Relaxed surfaces of La9O8C48 (P-3m1)

Miller indices refer to the conventional cell with roughly a = 8.6 Å, c = 12.4 Å. A slab's termination, or an adsorbate's site, needn't be the most stable one. Unless it was free, the lattice is the bulk crystal's, which may come from another functional.

A (21-31) slab (192 C, 36 La and 32 O atoms), relaxed in r2SCAN+rVV10 with the first 97 atoms held:
260
Lattice="15.0631 0 0 2.9372 19.089 0 0 0 26.5811" pbc="T T F"
O 16.048 8.28 11.245
O 9.994 17.833 11.25
O 15.791 5.25 11.307
O 9.729 14.791 11.31
C 6.305 5.598 11.444
C 11.6 5.772 11.527
C 4.371 8.838 11.478
C 7.557 12.135 11.531
C 15.403 15.203 11.482
C 5.544 15.324 11.533
C 13.278 18.325 11.465
C 13.713 2.663 11.557
La 2.64 6.482 11.817
La 11.649 16.005 11.837
C 7.6 3.544 11.929
C 5.491 6.686 11.902
C 16.614 13.106 11.934
C 14.577 16.271 11.936
C 14.934 0.547 12.017
C 12.825 3.689 11.99
C 8.785 10.052 11.983
C 6.749 13.217 11.986
La 2.722 0.752 12.102
La 11.713 10.318 12.083
C 8.825 1.462 12.393
C 6.712 4.57 12.362
C 2.755 10.999 12.387
C 7.96 11.119 12.438
C 15.806 14.187 12.389
C 3.929 17.484 12.441
C 14.121 1.635 12.475
C 10.085 7.997 12.455
O 4.635 1.984 12.613
O 13.633 11.532 12.61
O 13.368 8.49 12.67
O 7.315 18.042 12.675
C 8.019 2.54 12.846
C 3.966 8.901 12.844
C 1.939 12.075 12.834
C 12.957 18.438 12.848
C 11.217 5.841 12.896
C 9.27 9.088 12.913
C 5.141 15.386 12.894
C 3.131 18.568 12.902
La 6.314 0.183 13.192
La 15.296 9.702 13.172
C 9.229 0.443 13.303
C 5.083 6.749 13.279
La 7.788 6.861 13.324
C 3.16 9.979 13.297
C 6.346 13.279 13.346
C 14.18 16.342 13.3
C 4.332 16.468 13.349
C 12.415 3.742 13.351
C 10.492 6.972 13.37
La 15.343 4.019 13.477
La 9.261 13.538 13.457
C 6.306 4.633 13.735
C 15.382 14.242 13.746
C 13.636 1.647 13.814
C 11.609 4.82 13.805
C 4.359 7.88 13.753
C 7.556 11.182 13.802
C 5.556 14.372 13.801
C 13.371 17.424 13.755
O 1.942 2.189 14.039
O 2.207 5.231 13.979
O 10.941 11.737 14.036
O 11.198 14.768 13.974
C 7.615 2.602 14.211
C 5.49 5.724 14.194
C 16.517 12.086 14.173
C 14.583 15.326 14.207
C 12.82 2.722 14.262
C 8.863 9.151 14.287
C 6.75 12.26 14.256
C 17.77 18.623 14.26
La 12.853 12.969 14.546
La 3.862 3.403 14.566
C 15.704 13.174 14.631
C 8.826 0.505 14.663
C 14.024 0.615 14.715
C 6.79 3.669 14.665
C 10.084 7.035 14.747
C 2.75 10.032 14.658
C 7.975 10.177 14.72
C 3.935 16.54 14.713
La 12.935 7.239 14.832
La 6.863 16.806 14.812
C 8.018 1.586 15.118
C 3.975 7.949 15.122
C 1.862 11.058 15.091
C 12.968 17.486 15.116
C 11.204 4.883 15.171
C 9.271 8.123 15.204
C 5.235 14.485 15.184
C 3.11 17.607 15.167
La 6.008 12.94 7.314
C 1.054 0.575 7.916
C 8.47 3.178 7.928
La 16.708 18.221 7.929
C 14.616 2.955 8.032
C 10.279 10.332 8.038
C 8.497 12.521 7.996
La 3.747 0.364 8.098
La 12.933 10.067 8.092
C 9.781 1.015 8.195
C 7.824 4.162 8.309
C 3.626 13.496 8.298
C 5.223 17.437 8.338
C 15.153 1.6 8.431
C 9.156 11.171 8.431
C 11.585 8.118 8.515
C 4.547 11.144 8.466
C 9.122 2.154 8.66
C 5.02 8.665 8.713
C 2.726 14.331 8.66
C 6.316 15.142 8.694
C 12.701 5.827 8.825
O 14.653 8.574 8.845
C 14.416 18.399 8.813
C 4.305 18.492 8.78
C 10.547 9.082 8.852
O 8.351 17.898 8.87
O 5.674 1.53 8.984
C 3.766 12.188 8.961
La 7.324 0.046 9.144
C 5.973 6.375 9.096
O 14.912 11.275 9.066
C 10.434 0.209 9.172
C 13.776 3.442 9.17
La 16.478 9.689 9.244
C 4.588 9.905 9.23
C 7.734 13.008 9.219
C 5.53 16.292 9.177
C 11.76 6.869 9.261
C 15.814 16.445 9.365
La 1.446 3.676 9.602
C 7.488 4.484 9.631
C 12.916 4.666 9.605
C 5.375 7.598 9.566
La 10.508 13.221 9.594
C 6.812 14.181 9.63
C 14.781 17.379 9.729
C 14.743 1.403 9.781
C 8.711 10.961 9.765
C 16.972 14.315 9.808
C 6.623 5.561 10.035
O 3.018 1.841 10.073
C 8.821 2.403 10.093
O 12.132 11.502 10.108
C 13.999 2.514 10.215
C 9.944 8.903 10.151
C 7.947 12.041 10.217
C 3.03 12.132 10.215
C 16.034 15.334 10.18
C 3.844 18.41 10.156
O 12.364 14.396 10.359
C 9.988 0.276 10.55
La 5.023 3.176 10.465
C 8.014 3.504 10.546
O 3.319 4.754 10.464
La 14.092 12.796 10.541
C 0.134 0.397 10.649
C 11.175 6.786 10.591
La 14.159 7.093 10.586
C 4.083 9.931 10.595
C 9.122 9.937 10.623
C 2.161 13.181 10.637
C 5.117 16.32 10.589
La 8.053 16.606 10.674
C 9.21 1.382 11.009
C 12.417 4.674 11.021
C 5.151 7.748 11.004
C 14.175 17.301 11.041
C 10.363 7.864 11.054
C 3.288 11.015 11.059
C 6.378 14.232 11.053
C 4.296 17.393 11.053
O 14.537 5.393 15.221
O 15.026 8.423 15.206
O 8.94 17.826 15.164
O 8.463 14.714 15.337
C 12.276 2.688 15.566
C 5.188 5.855 15.586
C 3.191 9.037 15.583
C 6.24 12.272 15.561
C 14.194 15.402 15.57
C 4.328 15.496 15.637
C 12.16 18.571 15.575
O 4.047 1.455 15.696
C 10.441 5.982 15.669
C 13.484 0.59 15.978
C 6.374 3.72 16.02
La 1.432 6.619 16.007
C 4.391 6.938 16.044
C 7.483 10.201 16.001
O 12.945 11.283 15.994
C 15.372 13.277 16.006
C 5.493 13.362 16.041
C 13.369 16.469 16.026
La 1.794 0.818 16.101
C 11.587 3.826 16.068
La 10.779 10.371 16.132
La 10.34 16.059 16.081
C 12.618 1.62 16.4
C 6.593 11.211 16.388
C 14.537 14.331 16.446
C 7.542 1.577 16.479
C 5.53 4.788 16.46
O 12.393 8.668 16.467
C 16.632 11.186 16.491
O 6.202 18.045 16.478
C 2.726 17.68 16.634
C 8.762 8.157 16.673
C 6.667 2.651 16.904
C 15.762 12.275 16.941
C 11.592 18.53 16.901
C 2.778 9.098 16.972
C 3.713 15.392 16.954
C 10.138 6.07 17.114
C 7.779 9.313 17.078
C 17.008 18.962 17.076
O 1.469 2.803 17.2
La 14.4 3.84 17.174
La 14.316 9.882 17.174
La 5.199 0.193 17.26
C 7.704 0.435 17.292
C 4.879 13.187 17.341
La 8.182 13.312 17.328
C 12.73 16.406 17.319
C 3.805 6.923 17.371
C 2.053 10.257 17.437
C 2.96 16.542 17.414
C 11.484 3.945 17.514
C 9.253 7.166 17.492
O 10.193 12.163 17.471
C 4.775 4.676 17.68
C 3.866 14.158 17.724
C 13.78 14.185 17.661
C 11.759 17.369 17.718
C 12.745 1.766 17.821
C 2.95 7.979 17.816
C 6.225 11.043 17.755
C 10.775 5.102 17.91
O 15.853 5.384 17.875
C 5.817 2.511 18.041
O 9.642 14.779 18.019
C 12.812 15.149 18.006
C 3.896 5.69 18.093
C 13.825 0.724 18.211
C 7.05 9.839 18.228
C 5.2 11.983 18.197
C 15.035 12.153 18.215
C 4.793 3.343 18.31
C 12.298 3.008 18.355
C 13.935 12.957 18.456
La 2.656 12.178 18.881
La 2.37 4.077 18.955
La 11.369 13.538 18.991

A (11-21) slab (144 C, 27 La and 24 O atoms), relaxed in r2SCAN+rVV10 with the first 65 atoms held:
195
Lattice="14.8049 0 0 7.4024 13.1187 0 0 0 27.0186" pbc="T T F"
C 7.402 11.48 11.872
C 9.871 11.461 11.861
C 12.331 11.483 11.862
C 17.278 11.483 11.862
C 19.738 11.472 11.863
C 14.806 11.579 11.888
La 6.16 1.032 12.016
La 13.562 1.022 12.045
O 1.235 1.533 12.207
O 8.638 1.534 12.202
C 13.562 6.538 12.429
C 16.048 6.538 12.427
C 8.637 6.644 12.457
C 11.102 6.643 12.459
C 6.167 6.655 12.46
C 18.509 6.654 12.462
La 14.805 8.942 12.497
C 8.637 11.229 12.534
C 11.101 11.23 12.532
C 18.508 11.24 12.535
C 20.973 11.239 12.537
C 13.561 11.345 12.567
C 16.047 11.346 12.565
O 6.167 3.232 12.787
O 13.57 3.231 12.792
La 8.645 3.743 12.95
La 16.047 3.733 12.979
C 14.804 6.304 13.106
C 4.934 6.422 13.134
C 7.403 6.404 13.122
C 9.871 6.412 13.131
C 12.331 6.4 13.132
C 17.278 6.4 13.132
C 6.168 10.776 13.881
C 8.637 10.766 13.877
C 11.101 10.766 13.879
C 18.508 10.776 13.883
C 13.561 10.878 13.922
C 16.047 10.878 13.924
La 2.467 0.3 14.04
La 9.888 0.331 14.05
O 4.932 0.837 14.225
O 12.337 0.849 14.229
C 7.401 5.847 14.433
C 4.929 5.938 14.472
C 9.876 5.939 14.472
C 14.805 5.935 14.482
C 17.274 5.947 14.48
C 12.336 5.957 14.484
C 9.871 10.534 14.55
C 19.738 10.544 14.555
C 7.402 10.556 14.553
C 12.331 10.553 14.563
C 14.806 10.644 14.602
C 17.278 10.553 14.563
O 2.467 2.523 14.806
O 9.873 2.535 14.81
La 4.917 3.042 14.984
La 12.337 3.073 14.995
C 6.16 5.614 15.111
C 8.646 5.613 15.112
C 3.699 5.716 15.152
C 11.106 5.726 15.156
C 13.57 5.725 15.158
C 16.039 5.715 15.154
La 13.978 2.174 7.491
La 6.495 2.503 7.643
La 7.491 10.347 7.614
C 9.9 13.059 7.846
C 7.408 13.028 7.868
C 9.883 0.18 7.992
C 12.367 0.188 8.011
C 4.946 0.386 8.131
C 7.424 0.371 8.195
O 16.066 2.91 8.214
O 8.614 3.258 8.207
C 13.561 6.994 8.321
C 11.029 7.341 8.316
C 16.043 7.461 8.302
C 8.662 8.32 8.496
C 18.484 8.27 8.519
C 8.688 12.695 8.471
C 11.144 12.843 8.534
C 18.522 12.842 8.544
C 6.165 8.594 8.635
C 20.975 12.787 8.57
C 16.06 12.855 8.566
C 13.578 13.033 8.715
C 14.786 7.454 8.943
La 15.72 4.945 9.035
La 8.496 5.252 9.039
C 12.299 7.278 8.962
C 17.271 7.774 9.015
C 9.88 7.795 9.061
C 4.923 8.141 9.185
C 7.411 8.173 9.233
O 13.704 3.694 9.345
O 6.303 4.283 9.269
C 8.654 12.109 9.819
C 11.125 12.135 9.817
C 16.046 12.131 9.822
C 18.515 12.131 9.817
C 20.971 12.119 9.85
La 2.4 1.721 9.915
La 9.717 1.845 9.88
C 13.572 12.183 9.871
C 12.323 7.301 10.424
C 14.789 7.301 10.41
C 17.274 7.352 10.419
C 9.87 7.432 10.47
C 4.935 7.474 10.478
C 7.401 7.531 10.526
C 7.416 11.892 10.506
C 9.892 11.881 10.486
C 12.34 11.894 10.505
C 14.817 11.908 10.504
C 17.286 11.894 10.49
C 19.737 11.881 10.502
O 4.573 2.082 10.757
O 2.337 3.976 10.85
O 9.671 4.124 10.815
O 11.788 2.024 11.009
La 4.861 4.327 10.992
La 12.264 4.261 10.968
C 13.553 7.031 11.084
C 16.039 7.029 11.07
C 11.101 7.136 11.122
C 6.164 7.219 11.149
C 18.507 7.151 11.109
C 8.64 7.231 11.156
C 7.408 10.033 15.888
C 9.88 9.997 15.877
C 12.344 9.998 15.864
C 14.802 10.016 15.871
C 17.274 9.998 15.88
C 19.744 10.008 15.881
La 21.039 12.902 16.032
O 6.64 2.054 16.118
La 13.643 12.91 16.056
O 1.375 0.017 16.154
O 8.812 0.028 16.172
O 13.993 2.028 16.162
C 6.166 5.238 16.487
C 8.633 5.24 16.499
C 3.681 5.296 16.513
C 11.094 5.305 16.512
C 13.567 5.317 16.513
C 16.02 5.307 16.526
C 6.174 9.723 16.521
C 11.122 9.731 16.529
C 18.508 9.711 16.538
C 8.645 9.753 16.549
C 16.032 9.763 16.543
C 13.576 9.833 16.561
La 1.35 2.253 17.141
La 8.766 2.28 17.106
C 12.334 5.034 17.146
C 4.925 5.033 17.152
C 7.396 5.019 17.181
C 9.865 5.051 17.182
C 14.785 5.057 17.195
C 17.255 5.081 17.198
O 4.717 0.249 17.606
C 6.175 8.998 17.776
O 19.65 13.027 17.783
C 8.661 9.211 17.899
C 18.489 9.174 17.889
C 11.121 9.596 17.977
C 16.048 9.641 17.988
C 13.577 10.004 18.012
La 17.415 12.033 17.992
La 10.146 12.078 18.01
C 12.329 4.208 18.319
C 4.915 4.319 18.413
C 14.771 4.307 18.444
C 4.914 8.649 18.411
C 7.438 8.673 18.416
C 7.391 4.349 18.502
C 9.855 4.39 18.479
C 17.231 4.427 18.495
C 9.873 9.458 18.64
C 12.29 10.188 18.638
C 14.866 10.238 18.614
C 17.289 9.435 18.654
O 9.892 0.979 18.772
O 2.445 0.958 18.89
C 13.548 3.687 18.864
C 11.09 3.804 18.897
C 3.673 3.931 18.992
C 16.014 3.943 19.046
C 6.131 3.919 19.067
C 8.633 4.002 19.106
La 6.198 6.798 19.307
La 11.977 1.631 19.452
La 4.538 1.74 19.47

A (10-11) slab (96 C, 18 La and 16 O atoms), relaxed in r2SCAN+rVV10 with the first 53 atoms held:
130
Lattice="8.5476 0 0 4.2738 14.4441 0 0 0 28.2989" pbc="T T F"
C 7.831 9.317 11.932
C 9.264 9.317 11.932
C 3.563 9.406 11.997
C 4.984 9.406 11.997
C 4.986 14.413 12.115
C 7.835 14.425 12.117
C 9.26 14.425 12.117
C 12.109 14.413 12.115
O 2.139 5.463 12.519
O 6.408 5.463 12.519
O 4.274 3.301 12.663
O 8.548 3.288 12.659
C 7.112 8.679 13.001
C 9.983 8.679 13.001
C 2.856 8.765 13.051
C 5.691 8.765 13.051
C 5.696 13.783 13.171
C 7.12 13.804 13.178
C 9.976 13.804 13.178
C 11.399 13.783 13.171
La 4.274 5.32 13.868
La 8.548 5.283 13.867
C 7.829 8.043 14.067
C 9.266 8.043 14.067
C 3.564 8.15 14.122
C 4.984 8.15 14.122
La 8.548 10.65 14.176
C 4.984 13.151 14.23
C 12.111 13.151 14.23
C 7.829 13.258 14.286
C 9.266 13.258 14.286
La 8.548 1.537 14.484
La 4.274 1.574 14.486
C 2.851 7.518 15.182
C 5.696 7.518 15.182
C 7.12 7.497 15.175
C 9.976 7.497 15.175
C 5.691 12.536 15.302
C 11.404 12.536 15.302
C 7.112 12.622 15.352
C 9.983 12.622 15.352
O 4.274 3.569 15.694
O 8.548 3.556 15.689
O 2.135 1.393 15.834
O 6.413 1.393 15.834
C 3.561 6.888 16.238
C 4.986 6.888 16.238
C 7.835 6.876 16.236
C 9.26 6.876 16.236
C 3.563 11.894 16.356
C 4.984 11.894 16.356
C 7.831 11.984 16.42
C 9.264 11.984 16.42
C 7.86 2.841 8.185
C 9.235 2.841 8.185
C 3.587 2.851 8.235
C 4.961 2.851 8.235
La 4.274 5.148 8.292
La 8.548 5.156 8.278
La 4.274 13.657 8.337
C 1.43 1.866 8.918
C 2.851 1.855 8.929
C 5.696 1.855 8.929
C 7.118 1.866 8.918
C 7.08 11.818 9.232
C 10.015 11.818 9.232
C 5.733 11.851 9.212
C 11.362 11.851 9.212
O 2.115 5.063 9.611
O 6.432 5.063 9.611
O 4.274 6.93 9.826
O 8.548 6.96 9.768
C 3.564 1.128 9.939
C 4.983 1.128 9.939
C 0.716 1.188 9.974
C 7.831 1.188 9.974
C 3.556 10.979 10.081
C 4.992 10.979 10.081
C 7.835 10.965 10.062
C 9.26 10.965 10.062
La 2.128 7.104 10.698
La 6.42 7.104 10.698
C 1.433 0.541 11.026
C 2.85 0.529 11.021
C 5.697 0.529 11.021
C 7.114 0.541 11.026
C 7.124 10.15 10.993
C 9.972 10.15 10.993
C 5.696 10.16 10.999
C 11.399 10.16 10.999
La 2.144 3.42 11.253
La 6.404 3.42 11.253
La 2.134 3.414 17.095
La 6.413 3.414 17.095
C 2.848 6.33 17.338
C 5.7 6.33 17.338
C 7.12 6.332 17.336
C 9.975 6.332 17.336
C 5.698 11.18 17.378
C 7.121 11.2 17.393
C 9.975 11.2 17.393
C 11.397 11.18 17.378
La 6.417 14.19 17.656
La 10.678 14.19 17.656
C 3.56 5.73 18.412
C 4.987 5.73 18.412
C 7.832 5.734 18.413
C 9.263 5.734 18.413
C 3.573 10.421 18.351
C 4.975 10.421 18.351
C 7.845 10.457 18.38
C 9.25 10.457 18.38
O 4.274 14.339 18.538
O 8.548 14.338 18.569
O 2.139 1.777 18.727
O 6.409 1.777 18.727
C 5.78 9.72 19.248
C 11.315 9.72 19.248
C 7.035 9.733 19.255
C 10.06 9.733 19.255
C 2.851 4.983 19.402
C 5.697 4.983 19.402
C 7.121 4.988 19.4
C 9.974 4.988 19.4
La 4.274 1.693 20.082
La 8.548 1.69 20.062
C 3.586 3.982 20.09
C 4.962 3.982 20.09
C 7.861 3.982 20.078
C 9.234 3.982 20.078

A (20-21) slab (144 C, 27 La and 24 O atoms), relaxed in r2SCAN+rVV10 with the first 81 atoms held:
195
Lattice="8.5476 0 0 4.2738 25.887 0 0 0 26.221" pbc="T T F"
C 3.557 7.925 11.263
C 4.991 7.925 11.263
C 7.837 8.027 11.303
C 9.258 8.027 11.303
C 5.696 20.981 11.308
C 7.12 20.959 11.306
C 9.976 20.959 11.306
C 11.399 20.981 11.308
C 2.846 12.58 11.368
C 5.702 12.58 11.368
C 7.125 12.558 11.367
C 9.97 12.558 11.367
C 4.984 25.511 11.371
C 12.111 25.511 11.371
C 7.831 25.614 11.412
C 9.264 25.614 11.412
La 2.122 2.097 12.118
La 6.426 2.097 12.118
La 4.274 15.048 12.092
La 8.548 15.011 12.1
C 2.838 7.569 12.455
C 5.709 7.569 12.455
C 1.418 7.664 12.482
C 7.13 7.664 12.482
C 7.837 12.205 12.549
C 9.258 12.205 12.549
C 3.561 20.629 12.486
C 4.986 20.629 12.486
C 7.835 20.617 12.487
C 9.26 20.617 12.487
C 3.555 12.323 12.576
C 4.992 12.323 12.576
C 5.697 25.158 12.555
C 7.119 25.167 12.562
C 9.976 25.167 12.562
C 11.398 25.158 12.555
O 2.135 4.333 12.778
O 6.413 4.333 12.778
O 4.274 17.278 12.774
O 8.548 17.265 12.772
La 4.274 9.768 13.111
O 4.274 2.259 13.447
O 8.548 2.272 13.449
O 6.413 15.204 13.444
O 10.682 15.204 13.444
C 3.555 7.214 13.645
C 4.992 7.214 13.645
C 7.837 7.332 13.672
C 9.258 7.332 13.672
C 7.13 11.873 13.739
C 9.965 11.873 13.739
C 5.702 20.257 13.659
C 7.124 20.265 13.666
C 9.971 20.265 13.666
C 11.393 20.257 13.659
C 4.987 24.806 13.734
C 7.835 24.795 13.735
C 9.26 24.795 13.735
C 12.108 24.806 13.734
C 2.838 11.968 13.766
C 5.709 11.968 13.766
La 4.274 4.489 14.129
La 8.548 4.525 14.121
La 6.426 17.44 14.103
La 10.669 17.44 14.103
C 3.557 19.81 14.809
C 4.991 19.81 14.809
C 7.837 19.912 14.85
C 9.258 19.912 14.85
C 1.422 6.979 14.854
C 2.846 6.957 14.853
C 5.702 6.957 14.853
C 7.125 6.979 14.854
C 7.837 11.51 14.918
C 9.258 11.51 14.918
C 7.125 24.443 14.913
C 9.97 24.443 14.913
C 5.702 24.465 14.915
C 11.393 24.465 14.915
C 3.557 11.612 14.958
C 4.991 11.612 14.958
C 2.808 0.906 7.908
C 5.74 0.906 7.908
C 1.458 0.967 7.95
C 7.089 0.967 7.95
C 3.599 14 7.997
C 4.949 14 7.997
C 7.873 13.988 7.993
C 9.222 13.988 7.993
La 8.548 23.852 7.994
La 4.274 2.93 8.687
La 8.548 2.956 8.701
La 6.414 15.97 8.712
La 10.682 15.97 8.712
C 0.709 0.288 8.983
C 3.55 0.309 8.994
C 4.998 0.309 8.994
C 7.838 0.288 8.983
C 3.647 8.589 8.963
C 4.901 8.589 8.963
C 7.922 8.634 8.989
C 9.174 8.634 8.989
C 2.851 13.284 8.988
C 5.696 13.284 8.988
C 7.126 13.279 8.986
C 9.969 13.279 8.986
C 5.754 22.092 9.13
C 7.101 22.108 9.116
C 9.995 22.108 9.116
C 11.341 22.092 9.13
O 4.274 5.039 9.679
O 8.548 5.056 9.745
O 6.416 18.103 9.738
O 10.679 18.103 9.738
O 2.154 3.119 10.051
O 6.393 3.119 10.051
C 2.831 8.327 10.08
C 5.716 8.327 10.08
C 1.441 8.354 10.091
C 7.107 8.354 10.091
O 8.548 16.123 10.081
O 4.274 16.154 10.06
C 3.56 12.887 10.17
C 4.987 12.887 10.17
C 7.835 12.859 10.167
C 9.26 12.859 10.167
C 3.558 21.48 10.158
C 4.99 21.48 10.158
C 7.83 21.455 10.172
C 9.265 21.455 10.172
C 5.699 25.796 10.171
C 7.115 25.838 10.196
C 9.98 25.838 10.196
C 11.396 25.796 10.171
La 2.147 5.459 10.571
La 6.401 5.459 10.571
La 8.548 18.438 10.612
La 4.274 18.46 10.601
La 4.274 1.077 15.62
La 8.548 1.098 15.61
La 6.401 14.077 15.65
La 10.695 14.077 15.65
C 5.707 19.586 16.025
C 7.122 19.628 16.05
C 9.973 19.628 16.05
C 11.389 19.586 16.025
C 4.991 23.969 16.049
C 12.104 23.969 16.049
O 8.548 3.414 16.14
C 3.56 6.65 16.051
C 4.987 6.65 16.051
C 7.835 6.677 16.054
C 9.26 6.677 16.054
C 2.831 11.21 16.141
C 5.716 11.21 16.141
C 7.107 11.183 16.13
C 9.988 11.183 16.13
C 7.832 23.944 16.063
C 9.264 23.944 16.063
O 4.274 3.383 16.161
O 6.393 16.418 16.17
O 10.702 16.418 16.17
O 2.132 1.434 16.483
O 6.416 1.434 16.483
O 4.274 14.498 16.542
O 8.548 14.481 16.476
C 5.721 23.316 17.105
C 7.067 23.331 17.091
C 10.028 23.331 17.091
C 11.374 23.316 17.105
C 1.421 6.257 17.235
C 2.851 6.252 17.233
C 5.696 6.252 17.233
C 7.126 6.257 17.235
C 7.922 10.903 17.232
C 9.174 10.903 17.232
C 3.55 19.228 17.227
C 4.998 19.228 17.227
C 7.838 19.249 17.238
C 9.257 19.249 17.238
C 3.647 10.947 17.258
C 4.901 10.947 17.258
La 2.134 3.567 17.509
La 6.414 3.567 17.509
La 4.274 16.607 17.534
La 8.548 16.581 17.52
C 3.599 5.537 18.224
C 4.949 5.537 18.224
C 7.873 5.549 18.228
C 9.222 5.549 18.228
La 4.274 21.572 18.227
C 5.74 18.63 18.313
C 7.089 18.57 18.271
C 10.006 18.57 18.271
C 11.355 18.63 18.313

A (11-22) slab (144 C, 27 La and 24 O atoms), relaxed in r2SCAN+rVV10 with the first 85 atoms held:
195
Lattice="14.8049 0 0 0 15.0631 0 0 0 27.8349" pbc="T T F"
O 6.167 4.635 11.788
O 13.57 4.632 11.791
C 0 13.642 11.934
C 2.469 13.621 11.926
C 4.929 13.636 11.943
C 9.876 13.636 11.942
C 12.336 13.63 11.932
C 7.403 13.713 12.005
La 1.243 5.066 12.106
La 8.645 5.083 12.081
La 2.467 1.474 12.207
La 9.888 1.501 12.226
C 1.244 7.916 12.327
C 13.562 7.915 12.329
C 3.704 8.018 12.392
C 6.167 8.019 12.39
C 8.637 8.01 12.384
C 11.102 8.009 12.386
O 4.932 1.942 12.53
O 12.337 1.952 12.537
C -0.001 7.509 12.919
C 2.473 7.594 12.969
C 4.934 7.615 12.977
C 7.403 7.6 12.961
C 9.871 7.606 12.971
C 12.331 7.594 12.969
La 0 10.213 13.039
C 2.474 12.831 13.11
C 4.934 12.82 13.108
C 7.402 12.825 13.118
C 9.871 12.81 13.102
C 12.331 12.831 13.11
C 0.001 12.917 13.16
O 2.467 3.41 13.542
O 9.873 3.421 13.549
C 3.703 12.417 13.693
C 6.168 12.415 13.695
C 8.637 12.406 13.689
C 11.101 12.407 13.687
C 1.242 12.51 13.75
C 13.561 12.509 13.752
La 4.917 3.862 13.853
La 12.337 3.889 13.872
La 6.16 0.279 13.998
La 13.562 0.297 13.973
C 7.401 6.712 14.074
C 0 6.784 14.145
C 2.469 6.796 14.147
C 4.929 6.79 14.137
C 9.876 6.79 14.136
C 12.336 6.804 14.153
O 1.235 0.731 14.287
O 8.638 0.728 14.291
C 6.16 6.306 14.665
C 8.646 6.305 14.666
C 1.234 6.391 14.734
C 3.699 6.393 14.731
C 11.106 6.401 14.738
C 13.57 6.4 14.74
C 3.703 11.608 14.867
C 6.168 11.609 14.864
C 8.637 11.6 14.858
C 11.101 11.599 14.86
C 1.242 11.695 14.933
C 13.561 11.696 14.932
O 6.167 2.207 15.311
O 13.57 2.209 15.307
C 9.871 11.196 15.445
C 2.474 11.211 15.461
C 4.934 11.204 15.451
C 7.402 11.217 15.453
C 12.331 11.211 15.462
C 0.001 11.288 15.524
La 8.645 2.64 15.625
La 1.243 2.658 15.6
La 2.485 14.139 15.745
La 9.87 14.112 15.726
C 6.16 5.49 15.848
C 8.646 5.491 15.846
C 1.234 5.585 15.903
C 3.699 5.584 15.905
C 11.106 5.593 15.911
C 13.57 5.594 15.909
O 12.335 14.58 16.049
O 4.935 14.59 16.056
C 6.171 1.673 8.043
C 13.578 1.681 8.045
C 8.646 1.71 8.128
C 11.094 1.71 8.147
C 1.244 1.731 8.155
C 3.693 1.724 8.175
C 0.01 1.085 8.462
C 4.942 1.088 8.471
C 7.409 1.075 8.45
C 9.871 1.098 8.547
C 12.348 1.088 8.461
C 2.467 1.112 8.569
La 2.577 3.843 8.696
La 9.963 3.827 8.69
O 4.799 4.337 9.314
O 12.161 4.315 9.347
C 0.006 0.066 9.499
C 4.934 0.079 9.521
C 7.406 0.078 9.512
C 12.339 0.08 9.511
C 2.466 0.063 9.55
C 9.872 0.069 9.551
C 1.231 14.713 10.101
C 3.705 14.723 10.11
C 8.633 14.742 10.12
C 11.116 14.734 10.11
C 13.579 14.742 10.098
C 6.168 14.761 10.12
La 8.637 11.325 10.193
La 6.171 2.773 10.319
La 13.578 2.768 10.336
O 9.98 5.629 10.395
La 4.807 6.242 10.43
La 12.185 6.248 10.411
O 2.63 5.577 10.451
C 4.947 9.074 10.507
C 12.322 9.129 10.507
C 14.786 9.357 10.736
C 2.456 9.355 10.769
C 7.392 9.415 10.751
C 9.879 9.438 10.776
O 1.239 3.009 10.924
O 8.674 3.019 10.917
C 13.555 8.748 11.121
C 1.242 8.813 11.173
C 3.71 8.85 11.181
C 6.16 8.862 11.214
C 11.111 8.886 11.222
C 8.634 8.951 11.297
C 1.229 13.979 11.318
C 3.698 13.971 11.318
C 11.114 13.981 11.325
C 13.574 13.998 11.319
C 6.162 14.028 11.352
C 8.635 14.034 11.364
O 2.837 1.375 16.447
C 7.396 5.142 16.457
C 2.47 5.234 16.516
C 4.925 5.193 16.509
C 9.88 5.2 16.493
C 12.339 5.234 16.527
C 14.802 5.237 16.516
C 7.395 10.249 16.522
C 9.887 10.191 16.5
C 12.34 10.396 16.683
C 4.911 10.51 16.723
O 9.857 1.114 16.926
C 8.634 9.639 16.926
C 0.005 10.693 16.857
C 2.483 10.891 16.898
C 11.122 9.782 17.042
C 6.132 9.901 17.176
La 4.955 1.412 17.449
La 6.227 12.978 17.446
O 8.466 13.608 17.368
O 0.984 14.246 17.413
La 7.288 7.838 17.515
C 13.555 10.441 17.464
C 3.747 10.728 17.538
La 13.736 13.065 17.47
La 12.306 1.349 17.574
C 1.225 10.952 17.596
C 2.462 4.473 17.717
C 4.915 4.451 17.74
C 7.387 4.457 17.717
C 9.873 4.475 17.721
C 12.332 4.478 17.739
C 14.794 4.477 17.716
C 1.23 4.039 18.251
C 3.682 4.05 18.323
C 6.159 4.06 18.333
C 8.634 4.074 18.283
C 11.093 4.087 18.335
C 13.567 4.075 18.316
O 6.329 14.845 18.539
O 13.489 14.799 18.807
La 8.523 0.294 19.12
C 1.222 2.95 19.187
C 3.671 2.996 19.335
C 8.63 3.041 19.284
C 6.148 3.057 19.393
C 11.09 3.09 19.396
C 13.554 3.077 19.369
La 0.853 0.173 19.563
C 2.441 2.3 19.579
C 14.791 2.413 19.641
C 7.408 2.429 19.689
C 9.858 2.43 19.699
C 4.919 2.449 19.791
C 12.326 2.515 19.828
